Relaxed structures from a DFT study of the (114)[1-10] symmetric tilt grain boundary in β-Sn

They can include metastable forms and reference structures, such as a clean host or a free molecule. Learned potentials proposed many of the starting structures, and made any amorphous part.

One form of the boundary (Sn70), relaxed in r2SCAN:
70
Lattice="8.3204 0 0 -4.1602 8.4717 0 0 0 28.1515" pbc="T T T"
Sn -2.235 8.176 0.54
Sn -0.285 5.916 1.191
Sn 5.976 3.708 1.526
Sn -0.193 1.583 1.608
Sn 1.855 7.877 2.107
Sn 3.933 5.674 2.606
Sn 1.809 3.512 2.878
Sn 3.809 1.304 3.073
Sn -2.196 7.456 3.759
Sn -0.12 5.221 4.414
Sn -0.326 0.957 4.611
Sn 5.928 3.146 4.564
Sn 2.061 7.121 5.235
Sn 4.16 0.816 6.041
Sn 4.16 5.096 6.041
Sn -2.061 7.121 6.847
Sn 0.326 0.957 7.471
Sn 2.393 3.146 7.518
Sn 0.12 5.221 7.668
Sn 2.196 7.456 8.323
Sn 4.512 1.304 9.009
Sn 6.512 3.512 9.204
Sn 4.387 5.674 9.475
Sn -1.855 7.877 9.975
Sn 0.193 1.583 10.474
Sn 2.344 3.708 10.555
Sn 0.285 5.916 10.891
Sn 2.235 8.176 11.542
Sn 4.331 1.955 12.092
Sn -1.806 4.08 12.222
Sn 4.372 6.218 12.558
Sn 2.218 0 13.079
Sn 0.211 2.253 13.599
Sn 2.355 4.391 13.935
Sn 0.17 6.517 14.066
Sn 6.395 0.296 14.615
Sn 4.445 2.556 15.266
Sn -1.816 4.764 15.602
Sn 4.353 6.889 15.683
Sn 2.305 0.595 16.183
Sn 0.227 2.797 16.682
Sn 2.351 4.96 16.954
Sn 0.351 7.168 17.149
Sn 6.357 1.016 17.835
Sn 4.281 3.25 18.489
Sn -1.768 5.326 18.64
Sn 4.486 7.514 18.686
Sn 2.099 1.351 19.31
Sn 0 3.375 20.117
Sn 0 7.655 20.117
Sn 6.221 1.351 20.923
Sn 3.834 7.514 21.547
Sn 1.768 5.326 21.593
Sn 4.04 3.25 21.744
Sn 1.964 1.016 22.398
Sn -0.351 7.168 23.085
Sn -2.351 4.96 23.28
Sn -0.227 2.797 23.551
Sn 6.016 0.595 24.05
Sn 3.967 6.889 24.55
Sn 1.816 4.764 24.631
Sn 3.876 2.556 24.967
Sn 1.925 0.296 25.618
Sn -0.17 6.517 26.167
Sn 5.966 4.391 26.298
Sn -0.211 2.253 26.634
Sn 6.102 0 27.155
Sn 3.949 6.218 27.675
Sn 1.806 4.08 28.011
Sn 3.99 1.955 28.142

One form of the boundary (Sn78), relaxed in r2SCAN:
78
Lattice="8.3204 0 0 -4.1602 8.4717 0 0 0 31.2638" pbc="T T T"
Sn 3.961 2.138 0.139
Sn 1.805 0 0.378
Sn -0.199 6.333 0.617
Sn 6.079 4.087 1.148
Sn -0.245 1.843 1.698
Sn 1.81 8.147 2.032
Sn 3.978 6.019 2.183
Sn 1.9 3.788 2.693
Sn 3.886 1.56 3.279
Sn -2.339 7.837 3.616
Sn -0.23 5.679 3.73
Sn 6.022 3.475 4.296
Sn -0.229 1.254 4.821
Sn 1.783 7.576 5.064
Sn 3.817 5.398 5.242
Sn 1.978 3.063 5.9
Sn 4.051 0.843 6.609
Sn -0.272 5.084 6.746
Sn -2.392 7.238 6.7
Sn 6.232 2.785 7.387
Sn 0 0.728 8.194
Sn 4.16 4.919 8.194
Sn 2.088 2.785 9.001
Sn 0.272 5.084 9.642
Sn 2.392 7.238 9.688
Sn 4.27 0.843 9.779
Sn 6.342 3.063 10.488
Sn 4.504 5.398 11.146
Sn -1.783 7.576 11.324
Sn 0.229 1.254 11.567
Sn 2.298 3.475 12.092
Sn 0.23 5.679 12.658
Sn 2.339 7.837 12.772
Sn 4.435 1.56 13.109
Sn 6.42 3.788 13.695
Sn 4.343 6.019 14.205
Sn -1.81 8.147 14.356
Sn 0.245 1.843 14.69
Sn 2.241 4.087 15.24
Sn 0.199 6.333 15.771
Sn 6.515 0 16.01
Sn 4.359 2.138 16.249
Sn -1.919 4.385 16.78
Sn 4.405 6.628 17.33
Sn 2.35 0.324 17.664
Sn 0.182 2.453 17.815
Sn 2.26 4.684 18.325
Sn 0.274 6.912 18.911
Sn 6.499 0.634 19.248
Sn 4.39 2.793 19.362
Sn -1.862 4.997 19.928
Sn 4.389 7.217 20.453
Sn 2.378 0.896 20.696
Sn 0.343 3.074 20.874
Sn 2.182 5.409 21.532
Sn 0.109 7.628 22.24
Sn 6.552 1.233 22.332
Sn 4.432 3.388 22.378
Sn -2.072 5.687 23.019
Sn 0 3.553 23.826
Sn 4.16 7.744 23.826
Sn 2.072 5.687 24.633
Sn 1.768 1.233 25.32
Sn 3.888 3.388 25.274
Sn -0.109 7.628 25.411
Sn -2.182 5.409 26.12
Sn -0.343 3.074 26.777
Sn 5.943 0.896 26.955
Sn 3.932 7.217 27.198
Sn 1.862 4.997 27.723
Sn 3.93 2.793 28.29
Sn 1.821 0.634 28.404
Sn -0.274 6.912 28.741
Sn -2.26 4.684 29.327
Sn -0.182 2.453 29.837
Sn 5.97 0.324 29.988
Sn 3.915 6.628 30.322
Sn 1.919 4.385 30.872

One form of the boundary (Sn74), relaxed in r2SCAN:
74
Lattice="8.3204 0 0 -4.1602 8.4717 0 0 0 29.967" pbc="T T T"
Sn 3.991 6.43 0.016
Sn 6.025 4.188 0.41
Sn 3.991 1.967 0.834
Sn 1.881 8.236 1.26
Sn -0.244 6.08 1.635
Sn 1.883 3.892 1.949
Sn -0.163 1.67 2.357
Sn -2.323 7.917 2.942
Sn 3.928 5.709 3.3
Sn 6.073 3.575 3.489
Sn 3.923 1.431 3.923
Sn 1.871 7.688 4.313
Sn -0.22 5.505 4.669
Sn 1.755 3.303 5.03
Sn -0.158 1.006 5.527
Sn -2.203 7.27 6.072
Sn 3.848 5.204 6.421
Sn 5.864 2.946 6.501
Sn 4.283 0.461 7.037
Sn 2.421 2.671 7.902
Sn 2.194 7.076 8.177
Sn 0.178 0.699 8.596
Sn 6.69 2.932 9.311
Sn 0.205 5.268 9.522
Sn -1.931 7.391 9.87
Sn 4.36 1.138 10.241
Sn 2.338 3.433 10.78
Sn 4.397 5.557 11.141
Sn 2.309 7.738 11.428
Sn 0.222 1.474 11.869
Sn 6.436 3.662 12.335
Sn 0.251 5.824 12.564
Sn -1.845 7.999 12.951
Sn 4.323 1.749 13.381
Sn 2.273 3.954 13.892
Sn 4.373 6.162 14.162
Sn 2.258 8.338 14.58
Sn 0.169 2.042 14.999
Sn -1.865 4.284 15.394
Sn 0.169 6.505 15.818
Sn 2.28 0.235 16.243
Sn 4.404 2.392 16.619
Sn 2.277 4.58 16.933
Sn 4.323 6.801 17.34
Sn 6.484 0.555 17.925
Sn 0.232 2.763 18.284
Sn -1.913 4.897 18.472
Sn 0.238 7.041 18.907
Sn 2.289 0.784 19.296
Sn 4.38 2.966 19.653
Sn 2.405 5.168 20.013
Sn 4.318 7.466 20.51
Sn 6.363 1.202 21.055
Sn 0.313 3.268 21.404
Sn -1.704 5.526 21.485
Sn -0.123 8.011 22.02
Sn 1.739 5.801 22.885
Sn 1.966 1.396 23.161
Sn 3.982 7.773 23.58
Sn -2.53 5.54 24.295
Sn 3.955 3.203 24.506
Sn 6.091 1.081 24.854
Sn -0.2 7.333 25.225
Sn 1.822 5.039 25.764
Sn -0.237 2.915 26.124
Sn 1.851 0.733 26.412
Sn 3.938 6.997 26.853
Sn -2.276 4.81 27.318
Sn 3.909 2.648 27.547
Sn 6.005 0.473 27.935
Sn -0.163 6.723 28.364
Sn 1.887 4.518 28.876
Sn -0.213 2.31 29.146
Sn 1.902 0.133 29.563

One form of the boundary (Sn142), relaxed in r2SCAN:
142
Lattice="8.3204 0 0 0 16.9435 0 0 0 28.6521" pbc="T T T"
Sn 4.377 6.045 0.206
Sn 0.229 14.497 0.446
Sn 6.427 3.847 0.651
Sn 4.272 1.713 0.804
Sn 2.293 12.3 0.787
Sn 0.154 10.154 0.966
Sn 6.413 16.489 1.303
Sn 2.281 7.966 1.397
Sn 0.17 5.776 1.773
Sn 4.34 14.289 1.851
Sn 2.236 3.59 2.049
Sn 6.429 12.103 2.119
Sn 0.277 1.362 2.412
Sn 4.436 9.905 2.441
Sn 6.451 7.68 3.039
Sn 2.089 15.972 3.086
Sn 4.274 5.479 3.271
Sn 6.444 3.218 3.682
Sn 0.067 13.713 3.694
Sn 4.425 0.917 3.782
Sn 2.372 11.762 3.816
Sn 0.459 9.464 3.984
Sn 2.212 7.188 4.635
Sn 6.206 15.611 4.574
Sn 8.218 5.241 5.004
Sn 8.262 0.787 5.397
Sn 3.347 3.271 5.368
Sn 4.407 9.233 5.385
Sn 4.113 13.578 5.482
Sn 6.29 7.079 6.242
Sn 2.037 15.689 6.189
Sn 4.071 0.761 6.944
Sn 8.066 9.381 6.851
Sn 5.947 11.552 6.851
Sn 8.29 13.58 6.885
Sn 0.924 3.303 7.048
Sn 4.248 5.297 7.381
Sn 1.966 7.345 7.7
Sn 6.21 15.704 7.667
Sn 3.806 9.64 8.338
Sn 1.833 11.878 8.535
Sn 7.914 1.034 8.557
Sn 6.089 3.437 8.798
Sn 3.973 14.016 8.855
Sn 8.2 5.659 9.106
Sn 6.027 7.822 9.419
Sn 1.919 16.206 9.352
Sn 3.972 1.476 9.869
Sn 8.166 9.958 9.873
Sn 6.048 12.102 9.916
Sn 1.919 3.634 10.094
Sn 8.071 14.326 10.414
Sn 3.952 5.84 10.518
Sn 1.96 8.095 10.998
Sn 6.106 16.592 11.048
Sn 4.056 10.321 11.395
Sn 8.234 1.879 11.591
Sn 1.855 12.435 11.585
Sn 6.045 3.987 11.786
Sn 3.991 14.577 11.966
Sn 8.149 6.155 12.148
Sn 2.02 16.837 12.528
Sn 6.119 8.398 12.572
Sn 8.17 10.609 12.997
Sn 4.019 2.142 13.093
Sn 6.043 12.764 13.312
Sn 1.866 4.279 13.42
Sn 4.031 6.435 13.636
Sn 8.218 14.898 13.551
Sn 6.165 0.187 14.094
Sn 1.943 8.653 14.132
Sn 3.943 10.898 14.532
Sn 8.091 2.446 14.772
Sn 1.893 13.096 14.978
Sn 6.028 4.644 15.113
Sn 4.048 15.23 15.13
Sn 8.166 6.79 15.292
Sn 1.907 0.454 15.629
Sn 6.04 8.978 15.723
Sn 8.15 11.167 16.099
Sn 3.981 2.655 16.177
Sn 1.891 4.84 16.445
Sn 6.085 13.354 16.375
Sn 8.044 15.582 16.738
Sn 3.884 7.038 16.767
Sn 6.231 0.972 17.412
Sn 1.869 9.263 17.365
Sn 4.046 11.465 17.597
Sn 8.254 3.231 18.02
Sn 1.876 13.726 18.008
Sn 5.949 5.182 18.142
Sn 3.895 16.027 18.108
Sn 7.861 7.48 18.31
Sn 2.115 1.332 18.9
Sn 6.108 9.755 18.961
Sn 0.102 11.703 19.33
Sn 3.913 7.711 19.711
Sn 4.973 13.672 19.694
Sn 0.058 16.156 19.723
Sn 4.207 3.365 19.808
Sn 6.283 1.254 20.515
Sn 2.03 9.864 20.568
Sn 0.03 3.363 21.211
Sn 2.373 5.392 21.177
Sn 0.254 7.562 21.177
Sn 4.25 16.182 21.27
Sn 7.396 13.641 21.374
Sn 4.073 11.647 21.707
Sn 2.11 1.239 21.993
Sn 6.355 9.598 22.026
Sn 4.514 7.304 22.664
Sn 6.488 5.066 22.861
Sn 0.406 15.91 22.883
Sn 2.232 13.507 23.124
Sn 4.347 2.928 23.181
Sn 0.121 11.284 23.432
Sn 6.401 0.738 23.678
Sn 2.293 9.122 23.745
Sn 2.272 4.841 24.242
Sn 0.155 6.986 24.199
Sn 4.348 15.467 24.195
Sn 6.401 13.309 24.42
Sn 0.249 2.618 24.74
Sn 4.368 11.103 24.844
Sn 6.361 8.849 25.324
Sn 2.214 0.351 25.374
Sn 4.264 6.622 25.721
Sn 6.465 4.508 25.911
Sn 0.086 15.064 25.917
Sn 2.276 12.956 26.112
Sn 4.329 2.367 26.292
Sn 0.171 10.788 26.474
Sn 6.3 0.106 26.854
Sn 2.202 8.545 26.898
Sn 0.15 6.334 27.323
Sn 4.302 14.801 27.419
Sn 2.277 4.179 27.638
Sn 6.454 12.665 27.746
Sn 0.103 2.045 27.878
Sn 4.29 10.509 27.962
Sn 2.156 16.757 28.42
Sn 6.378 8.29 28.458

The cleaved cell (Sn78), relaxed in r2SCAN:
78
Lattice="8.3204 0 0 -4.1602 8.4717 0 0 0 44.2638" pbc="T T F"
Sn -0.382 4.806 6.896
Sn 2.428 3.685 7.079
Sn 3.903 1.147 7.77
Sn 6.534 2.52 8.129
Sn 4.586 4.771 8.647
Sn -1.827 7.09 8.584
Sn 0.087 0.532 9.348
Sn 2.126 2.671 9.891
Sn 0.186 5.043 9.862
Sn 2.258 7.109 10.581
Sn 4.391 0.864 10.857
Sn 6.518 2.999 11.182
Sn 4.367 5.133 11.625
Sn -1.852 7.329 11.697
Sn 0.233 1.064 12.41
Sn 2.202 3.368 12.888
Sn 0.125 5.564 13.217
Sn 2.255 7.734 13.597
Sn 4.322 1.459 13.962
Sn 6.377 3.652 14.387
Sn 4.307 5.873 14.839
Sn -1.942 8.072 15.123
Sn 0.132 1.776 15.544
Sn 2.226 3.973 16.004
Sn 0.128 6.15 16.259
Sn 2.229 8.321 16.714
Sn 4.314 2.041 17.014
Sn -1.926 4.268 17.483
Sn 4.318 6.457 17.899
Sn 2.26 0.149 18.256
Sn 0.157 2.351 18.573
Sn 2.197 4.597 19.106
Sn 0.204 6.827 19.553
Sn 6.45 0.528 19.954
Sn 4.339 2.705 20.113
Sn -1.919 4.907 20.613
Sn 4.329 7.098 21.144
Sn 2.277 0.805 21.278
Sn 0.198 2.919 21.648
Sn 2.191 5.208 22.218
Sn 0.083 7.451 22.602
Sn 6.405 1.087 22.986
Sn 4.523 3.38 23.123
Sn -1.95 5.604 23.83
Sn 4.209 7.72 24.3
Sn 0.284 3.575 24.575
Sn 2.127 5.84 25.375
Sn 1.766 1.193 25.926
Sn 3.831 3.425 25.991
Sn -0.13 7.643 26.24
Sn -2.283 5.496 26.881
Sn -0.41 3.205 27.471
Sn 5.927 0.995 27.683
Sn 3.89 7.294 27.998
Sn 1.798 5.106 28.443
Sn 1.771 0.812 28.994
Sn 3.902 2.935 28.998
Sn -0.328 7.077 29.336
Sn -2.276 4.836 30.031
Sn -0.231 2.566 30.446
Sn 5.921 0.418 30.702
Sn 3.884 6.774 31.052
Sn 1.91 4.472 31.514
Sn 3.951 2.201 32.183
Sn 1.812 0.007 32.546
Sn -0.199 6.36 32.676
Sn 6.041 4.18 33.146
Sn -0.234 2.006 33.622
Sn 3.949 6.087 34.107
Sn 1.862 8.316 34.326
Sn 1.868 3.93 34.532
Sn 3.947 1.897 35.27
Sn -2.205 8.132 35.584
Sn -0.023 5.943 35.671
Sn 6.08 3.865 36.187
Sn -0.515 1.389 36.58
Sn 4.415 6.192 37.016
Sn 1.814 7.623 37.368

The cleaved cell (Sn78), relaxed in r2SCAN:
78
Lattice="8.3204 0 0 -4.1602 8.4717 0 0 0 44.2638" pbc="T T F"
Sn 7.639 1.288 7.019
Sn 2.007 2.51 7.493
Sn 0.487 4.983 8.167
Sn 2.316 7.358 8.324
Sn 4.235 0.958 8.736
Sn 6.372 3.241 8.878
Sn 4.38 5.42 9.308
Sn -1.857 7.461 9.918
Sn 0.239 1.2 9.96
Sn 2.314 3.454 10.427
Sn 0.251 5.639 11.131
Sn 2.292 7.807 11.331
Sn 4.388 1.498 11.7
Sn 6.477 3.66 11.977
Sn 4.361 5.868 12.391
Sn -1.903 8.09 12.889
Sn 0.265 1.868 13.225
Sn 2.249 4.12 13.709
Sn 0.172 6.335 14.268
Sn 6.469 0.025 14.471
Sn 4.323 2.156 14.792
Sn -1.937 4.364 15.173
Sn 4.374 6.591 15.656
Sn 2.309 0.295 16.108
Sn 0.135 2.434 16.285
Sn 2.269 4.655 16.784
Sn 0.255 6.878 17.331
Sn 6.458 0.606 17.692
Sn 4.345 2.739 17.848
Sn -1.848 4.908 18.274
Sn 4.384 7.112 18.731
Sn 2.313 0.821 19.141
Sn 0.367 3.064 19.343
Sn 2.174 5.409 19.97
Sn 0.09 7.61 20.701
Sn 6.571 1.177 20.754
Sn 4.434 3.335 20.811
Sn -2.139 5.7 21.369
Sn -0.12 3.486 22.283
Sn 4.103 7.676 22.347
Sn 1.992 5.607 23.083
Sn 3.871 3.348 23.703
Sn 1.716 1.232 23.755
Sn -0.146 7.626 23.801
Sn -2.195 5.378 24.478
Sn -0.405 3.044 25.274
Sn 5.916 0.829 25.42
Sn 3.911 7.149 25.66
Sn 1.822 4.972 26.14
Sn 3.893 2.783 26.692
Sn 1.807 0.609 26.78
Sn -0.286 6.911 27.161
Sn -2.296 4.676 27.711
Sn -0.182 2.396 28.305
Sn 5.963 0.277 28.461
Sn 3.919 6.6 28.818
Sn 1.888 4.381 29.262
Sn 3.958 2.164 29.748
Sn 1.778 0.06 30.04
Sn -0.224 6.347 30.233
Sn 6.077 4.084 30.707
Sn -0.31 1.848 31.45
Sn 1.818 8.073 31.721
Sn 3.984 5.928 31.93
Sn 1.869 3.741 32.369
Sn 3.972 1.595 32.952
Sn -2.143 7.736 33.052
Sn -0.217 5.54 33.554
Sn 6.011 3.524 34.287
Sn -0.156 1.29 34.57
Sn 1.719 7.673 34.822
Sn 3.836 5.52 34.923
Sn 1.833 3.36 35.426
Sn 3.929 1.294 35.987
Sn -2.488 7.816 36.043
Sn 0.276 5.663 36.563
Sn 6.541 2.187 37.017
Sn 5.704 5.058 37.245
